Relaxed structures from a DFT study of SiCl2CH3 adsorbed on Si-terminated NbSi2(10-12)

They can include metastable forms and reference structures, such as a clean host or a free molecule. Learned potentials proposed many of the starting structures, and made any amorphous part.

A slab (CCl2H3Nb27Si61), relaxed in rev-vdW-DF2 with the first 45 atoms held:
94
Lattice="14.3393 0 0 -4.658 10.7008 0 0 0 25" pbc="T T F"
Si 10.837 1.617 6
Si 6.56 2.243 6.037
Si -0.275 5.184 6
Si 9.787 5.81 6.037
Si 2.952 8.751 6
Si -1.325 9.377 6.037
Si 13.782 0.504 6.487
Si 2.67 4.071 6.487
Si 5.897 7.638 6.487
Nb 8.364 0.541 6.881
Si 4.105 1.081 6.863
Nb 11.592 4.108 6.881
Si 7.332 4.648 6.863
Nb 0.479 7.674 6.881
Si 10.559 8.215 6.863
Nb 0.284 2.986 7.313
Nb 3.511 6.553 7.313
Nb 6.738 10.12 7.313
Nb 1.702 0.082 7.744
Nb 4.929 3.648 7.744
Nb 8.156 7.215 7.744
Si 9.119 3.031 7.763
Si -1.993 6.598 7.763
Si 1.234 10.165 7.763
Si 12.238 1.901 8.138
Si 1.126 5.468 8.138
Si 4.353 9.035 8.138
Si 6.803 2.023 8.588
Si 2.526 2.649 8.626
Si 10.03 5.59 8.588
Si 5.753 6.216 8.626
Si -1.082 9.157 8.588
Si 8.981 9.783 8.626
Si 9.748 0.911 9.076
Si -1.364 4.478 9.076
Si 1.863 8.045 9.076
Nb 4.331 0.947 9.47
Si 0.071 1.487 9.451
Nb 7.558 4.514 9.47
Si 3.298 5.054 9.451
Nb 10.785 8.081 9.47
Si 6.525 8.621 9.451
Nb 10.589 3.393 9.901
Nb -0.523 6.96 9.901
Nb 2.704 10.526 9.901
Nb 12.004 0.489 10.308
Si 5.079 3.427 10.33
Nb 0.893 4.062 10.306
Si 8.316 6.995 10.321
Nb 4.119 7.627 10.311
Si -2.806 10.557 10.321
Si 11.444 5.874 10.705
Si 0.332 9.44 10.716
Si 8.219 2.301 10.758
Si 2.723 2.432 11.224
Si 12.841 3.068 11.177
Si 5.951 5.985 11.219
Si 1.72 6.63 11.182
Si 9.188 9.565 11.248
Si 4.949 10.197 11.176
Si 5.728 1.346 11.694
Si 8.928 4.908 11.71
Si -2.189 8.464 11.718
Nb 0.311 1.382 12.036
Nb 3.528 4.951 12.027
Nb 6.765 8.518 12.038
Si 10.499 1.86 12.18
Si -0.649 5.454 12.208
Si 2.628 8.987 12.215
Nb 3.347 0.22 12.414
Nb 9.807 7.34 12.417
Nb 6.579 3.788 12.483
Nb 11.201 4.453 12.849
Si 12.302 0.225 12.947
Si 1.161 3.772 12.944
Nb 0.068 7.976 12.861
Nb 7.964 0.879 12.951
Si 4.428 7.316 12.955
Si 4.182 2.648 13.187
Si 7.38 6.239 13.19
Si -3.707 9.772 13.224
Si 0.983 10.306 13.448
Si 9.011 3.274 13.538
Si 12.815 2.605 13.581
Si 1.67 6.124 13.578
Si -2.2 6.85 13.601
Si 4.978 9.745 13.563
Si 6.538 3.494 15.101
Cl 7.073 1.311 15.493
H 4.258 3.104 16.053
C 5.117 3.741 16.313
Cl 8.141 4.331 16.262
H 4.794 4.793 16.261
H 5.44 3.52 17.34

A slab (CCl2H3Nb27Si61), relaxed in rev-vdW-DF2 with the first 45 atoms held:
94
Lattice="14.3393 0 0 -4.658 10.7008 0 0 0 25" pbc="T T F"
Si 10.837 1.617 6
Si 6.56 2.243 6.037
Si -0.275 5.184 6
Si 9.787 5.81 6.037
Si 2.952 8.751 6
Si -1.325 9.377 6.037
Si 13.782 0.504 6.487
Si 2.67 4.071 6.487
Si 5.897 7.638 6.487
Nb 8.364 0.541 6.881
Si 4.105 1.081 6.863
Nb 11.592 4.108 6.881
Si 7.332 4.648 6.863
Nb 0.479 7.674 6.881
Si 10.559 8.215 6.863
Nb 0.284 2.986 7.313
Nb 3.511 6.553 7.313
Nb 6.738 10.12 7.313
Nb 1.702 0.082 7.744
Nb 4.929 3.648 7.744
Nb 8.156 7.215 7.744
Si 9.119 3.031 7.763
Si -1.993 6.598 7.763
Si 1.234 10.165 7.763
Si 12.238 1.901 8.138
Si 1.126 5.468 8.138
Si 4.353 9.035 8.138
Si 6.803 2.023 8.588
Si 2.526 2.649 8.626
Si 10.03 5.59 8.588
Si 5.753 6.216 8.626
Si -1.082 9.157 8.588
Si 8.981 9.783 8.626
Si 9.748 0.911 9.076
Si -1.364 4.478 9.076
Si 1.863 8.045 9.076
Nb 4.331 0.947 9.47
Si 0.071 1.487 9.451
Nb 7.558 4.514 9.47
Si 3.298 5.054 9.451
Nb 10.785 8.081 9.47
Si 6.525 8.621 9.451
Nb 10.589 3.393 9.901
Nb -0.523 6.96 9.901
Nb 2.704 10.526 9.901
Nb 12.012 0.489 10.307
Si 5.085 3.424 10.319
Nb 0.893 4.06 10.305
Si 8.323 6.99 10.339
Nb 4.117 7.63 10.307
Si -2.787 10.577 10.313
Si 8.222 2.302 10.708
Si 11.444 5.875 10.716
Si 0.336 9.435 10.706
Si 2.729 2.436 11.248
Si 12.828 3.07 11.172
Si 5.934 5.981 11.209
Si 1.723 6.636 11.175
Si 4.947 10.209 11.185
Si 9.166 9.548 11.31
Si 5.717 1.332 11.707
Si 8.931 4.889 11.719
Si -2.205 8.451 11.763
Nb 0.308 1.409 12.013
Nb 3.535 4.95 12.034
Nb 6.745 8.513 12.031
Si 10.456 1.895 12.21
Si -0.628 5.452 12.189
Si 2.58 9.034 12.211
Nb 3.379 0.207 12.384
Nb 6.582 3.765 12.403
Nb 9.794 7.311 12.461
Si 12.264 0.225 12.941
Nb 7.969 0.888 12.866
Si 1.166 3.793 12.948
Nb 11.197 4.438 12.857
Si 4.378 7.361 12.945
Nb 0.079 8.021 12.862
Si 4.194 2.633 13.207
Si 7.335 6.202 13.168
Si -3.639 9.894 13.216
Si 12.835 2.611 13.569
Si 8.923 3.289 13.605
Si 1.711 6.178 13.57
Si -2.135 6.781 13.585
Si 4.908 9.722 13.584
Si 1.035 10.426 13.591
Cl 9.307 7.476 15.494
Si -4.083 9.381 15.459
H -1.885 8.562 16.241
Cl 8.877 10.684 16.314
C -2.618 9.294 16.608
H -2.136 10.282 16.659
H -2.954 9.005 17.615

A slab (CCl2H3Nb27Si61), relaxed in rev-vdW-DF2 with the first 45 atoms held:
94
Lattice="14.3393 0 0 -4.658 10.7008 0 0 0 25" pbc="T T F"
Si 10.837 1.617 6
Si 6.56 2.243 6.037
Si -0.275 5.184 6
Si 9.787 5.81 6.037
Si 2.952 8.751 6
Si -1.325 9.377 6.037
Si 13.782 0.504 6.487
Si 2.67 4.071 6.487
Si 5.897 7.638 6.487
Nb 8.364 0.541 6.881
Si 4.105 1.081 6.863
Nb 11.592 4.108 6.881
Si 7.332 4.648 6.863
Nb 0.479 7.674 6.881
Si 10.559 8.215 6.863
Nb 0.284 2.986 7.313
Nb 3.511 6.553 7.313
Nb 6.738 10.12 7.313
Nb 1.702 0.082 7.744
Nb 4.929 3.648 7.744
Nb 8.156 7.215 7.744
Si 9.119 3.031 7.763
Si -1.993 6.598 7.763
Si 1.234 10.165 7.763
Si 12.238 1.901 8.138
Si 1.126 5.468 8.138
Si 4.353 9.035 8.138
Si 6.803 2.023 8.588
Si 2.526 2.649 8.626
Si 10.03 5.59 8.588
Si 5.753 6.216 8.626
Si -1.082 9.157 8.588
Si 8.981 9.783 8.626
Si 9.748 0.911 9.076
Si -1.364 4.478 9.076
Si 1.863 8.045 9.076
Nb 4.331 0.947 9.47
Si 0.071 1.487 9.451
Nb 7.558 4.514 9.47
Si 3.298 5.054 9.451
Nb 10.785 8.081 9.47
Si 6.525 8.621 9.451
Nb 10.589 3.393 9.901
Nb -0.523 6.96 9.901
Nb 2.704 10.526 9.901
Nb 12.003 0.493 10.313
Si 5.091 3.434 10.334
Nb 0.888 4.067 10.305
Si 8.315 6.999 10.32
Nb 4.119 7.633 10.309
Si -2.806 10.554 10.317
Si 11.446 5.876 10.707
Si 0.336 9.433 10.706
Si 8.226 2.29 10.751
Si 2.685 2.432 11.231
Si 12.838 3.067 11.175
Si 5.95 5.987 11.23
Si 1.716 6.636 11.174
Si 4.944 10.213 11.189
Si 9.182 9.568 11.262
Si 5.748 1.307 11.692
Si 8.951 4.902 11.684
Si -2.186 8.459 11.713
Nb 0.312 1.382 12.041
Nb 3.526 4.965 12.019
Nb 6.762 8.519 12.037
Si 10.475 1.887 12.22
Si -0.648 5.46 12.209
Si 2.603 9.01 12.208
Nb 3.358 0.207 12.381
Nb 9.81 7.341 12.413
Nb 6.605 3.777 12.466
Si 1.16 3.789 12.944
Nb 11.207 4.461 12.865
Nb 0.07 7.998 12.856
Si 12.275 0.232 12.952
Nb 7.965 0.882 12.954
Si 4.406 7.324 12.953
Si 4.236 2.703 13.166
Si 7.417 6.231 13.177
Si -3.672 9.778 13.217
Si 0.994 10.336 13.516
Si 12.823 2.608 13.574
Si 8.987 3.342 13.568
Si 1.696 6.165 13.572
Si -2.198 6.858 13.602
Si 4.947 9.71 13.57
Si 6.416 3.322 14.999
Cl 4.296 2.626 15.625
Cl 7.459 1.472 15.652
H 6.028 5.313 16.387
C 6.702 4.447 16.472
H 7.741 4.809 16.458
H 6.508 3.929 17.422

A slab (CCl2H3Nb27Si61), relaxed in rev-vdW-DF2 with the first 45 atoms held:
94
Lattice="14.3393 0 0 -4.658 10.7008 0 0 0 25" pbc="T T F"
Si 10.837 1.617 6
Si 6.56 2.243 6.037
Si -0.275 5.184 6
Si 9.787 5.81 6.037
Si 2.952 8.751 6
Si -1.325 9.377 6.037
Si 13.782 0.504 6.487
Si 2.67 4.071 6.487
Si 5.897 7.638 6.487
Nb 8.364 0.541 6.881
Si 4.105 1.081 6.863
Nb 11.592 4.108 6.881
Si 7.332 4.648 6.863
Nb 0.479 7.674 6.881
Si 10.559 8.215 6.863
Nb 0.284 2.986 7.313
Nb 3.511 6.553 7.313
Nb 6.738 10.12 7.313
Nb 1.702 0.082 7.744
Nb 4.929 3.648 7.744
Nb 8.156 7.215 7.744
Si 9.119 3.031 7.763
Si -1.993 6.598 7.763
Si 1.234 10.165 7.763
Si 12.238 1.901 8.138
Si 1.126 5.468 8.138
Si 4.353 9.035 8.138
Si 6.803 2.023 8.588
Si 2.526 2.649 8.626
Si 10.03 5.59 8.588
Si 5.753 6.216 8.626
Si -1.082 9.157 8.588
Si 8.981 9.783 8.626
Si 9.748 0.911 9.076
Si -1.364 4.478 9.076
Si 1.863 8.045 9.076
Nb 4.331 0.947 9.47
Si 0.071 1.487 9.451
Nb 7.558 4.514 9.47
Si 3.298 5.054 9.451
Nb 10.785 8.081 9.47
Si 6.525 8.621 9.451
Nb 10.589 3.393 9.901
Nb -0.523 6.96 9.901
Nb 2.704 10.526 9.901
Nb 12.01 0.487 10.313
Si 5.079 3.418 10.325
Nb 0.896 4.057 10.308
Si 8.334 7.001 10.343
Nb 4.112 7.63 10.303
Si -2.8 10.557 10.322
Si 8.22 2.306 10.715
Si 11.435 5.889 10.725
Si 0.329 9.439 10.707
Si 12.846 3.053 11.156
Si 5.927 5.977 11.184
Si 1.726 6.634 11.175
Si 4.944 10.199 11.185
Si 2.731 2.429 11.257
Si 9.182 9.546 11.261
Si 5.705 1.323 11.712
Si 8.929 4.924 11.716
Si -2.192 8.46 11.711
Nb 0.315 1.374 12.039
Nb 3.534 4.946 12.036
Nb 6.743 8.508 12.029
Si 10.477 1.863 12.207
Si -0.628 5.439 12.183
Si 2.574 9.026 12.21
Nb 3.356 0.199 12.412
Nb 6.58 3.775 12.418
Nb 9.792 7.338 12.511
Nb 7.96 0.864 12.861
Si 1.17 3.791 12.945
Nb 11.205 4.436 12.874
Si 4.391 7.338 12.936
Nb 0.08 8.014 12.857
Si 12.268 0.186 12.96
Si 4.204 2.631 13.216
Si 7.269 6.221 13.175
Si -3.676 9.795 13.211
Si 12.815 2.567 13.536
Si 8.903 3.235 13.521
Si 1.711 6.177 13.573
Si -2.121 6.825 13.556
Si 4.888 9.697 13.584
Si 1.031 10.428 13.604
Cl 9.336 6.799 15.304
Si 10.591 4.959 15.366
Cl 9.27 3.638 16.441
H -1.847 6.176 16.443
C 11.808 5.368 16.742
H -1.935 4.467 16.957
H 11.269 5.663 17.655

A slab (CCl2H3Nb27Si61), relaxed in rev-vdW-DF2 with the first 45 atoms held:
94
Lattice="14.3393 0 0 -4.658 10.7008 0 0 0 25" pbc="T T F"
Si 10.837 1.617 6
Si 6.56 2.243 6.037
Si -0.275 5.184 6
Si 9.787 5.81 6.037
Si 2.952 8.751 6
Si -1.325 9.377 6.037
Si 13.782 0.504 6.487
Si 2.67 4.071 6.487
Si 5.897 7.638 6.487
Nb 8.364 0.541 6.881
Si 4.105 1.081 6.863
Nb 11.592 4.108 6.881
Si 7.332 4.648 6.863
Nb 0.479 7.674 6.881
Si 10.559 8.215 6.863
Nb 0.284 2.986 7.313
Nb 3.511 6.553 7.313
Nb 6.738 10.12 7.313
Nb 1.702 0.082 7.744
Nb 4.929 3.648 7.744
Nb 8.156 7.215 7.744
Si 9.119 3.031 7.763
Si -1.993 6.598 7.763
Si 1.234 10.165 7.763
Si 12.238 1.901 8.138
Si 1.126 5.468 8.138
Si 4.353 9.035 8.138
Si 6.803 2.023 8.588
Si 2.526 2.649 8.626
Si 10.03 5.59 8.588
Si 5.753 6.216 8.626
Si -1.082 9.157 8.588
Si 8.981 9.783 8.626
Si 9.748 0.911 9.076
Si -1.364 4.478 9.076
Si 1.863 8.045 9.076
Nb 4.331 0.947 9.47
Si 0.071 1.487 9.451
Nb 7.558 4.514 9.47
Si 3.298 5.054 9.451
Nb 10.785 8.081 9.47
Si 6.525 8.621 9.451
Nb 10.589 3.393 9.901
Nb -0.523 6.96 9.901
Nb 2.704 10.526 9.901
Nb 12.013 0.489 10.307
Si 5.085 3.424 10.319
Nb 0.893 4.06 10.305
Si 8.323 6.99 10.339
Nb 4.117 7.63 10.307
Si -2.785 10.577 10.313
Si 8.222 2.302 10.708
Si 11.444 5.876 10.717
Si 0.336 9.435 10.708
Si 2.73 2.435 11.248
Si 12.828 3.07 11.17
Si 5.935 5.981 11.209
Si 1.723 6.637 11.176
Si 4.947 10.21 11.187
Si 9.167 9.546 11.307
Si 5.717 1.332 11.706
Si 8.93 4.889 11.719
Si -2.204 8.448 11.767
Nb 0.308 1.409 12.014
Nb 3.535 4.95 12.034
Nb 6.744 8.512 12.032
Si 10.455 1.897 12.21
Si -0.626 5.452 12.187
Si 2.58 9.034 12.211
Nb 3.378 0.207 12.386
Nb 6.582 3.766 12.403
Nb 9.794 7.309 12.461
Si 12.264 0.23 12.931
Nb 7.969 0.89 12.866
Si 1.168 3.793 12.948
Nb 11.197 4.44 12.858
Si 4.379 7.354 12.945
Nb 0.081 8.02 12.864
Si 4.196 2.634 13.205
Si 7.333 6.203 13.171
Si -3.645 9.891 13.215
Si 12.839 2.621 13.566
Si 8.922 3.29 13.606
Si 1.71 6.175 13.572
Si -2.131 6.777 13.587
Si 4.891 9.709 13.582
Si 1.034 10.428 13.59
Si 10.163 9.405 15.445
Cl 9.344 7.438 15.48
H 7.961 10.445 15.914
H 13.971 0.819 16.387
C 8.958 10.478 16.377
Cl -2.425 9.318 16.557
H 8.884 10.118 17.414
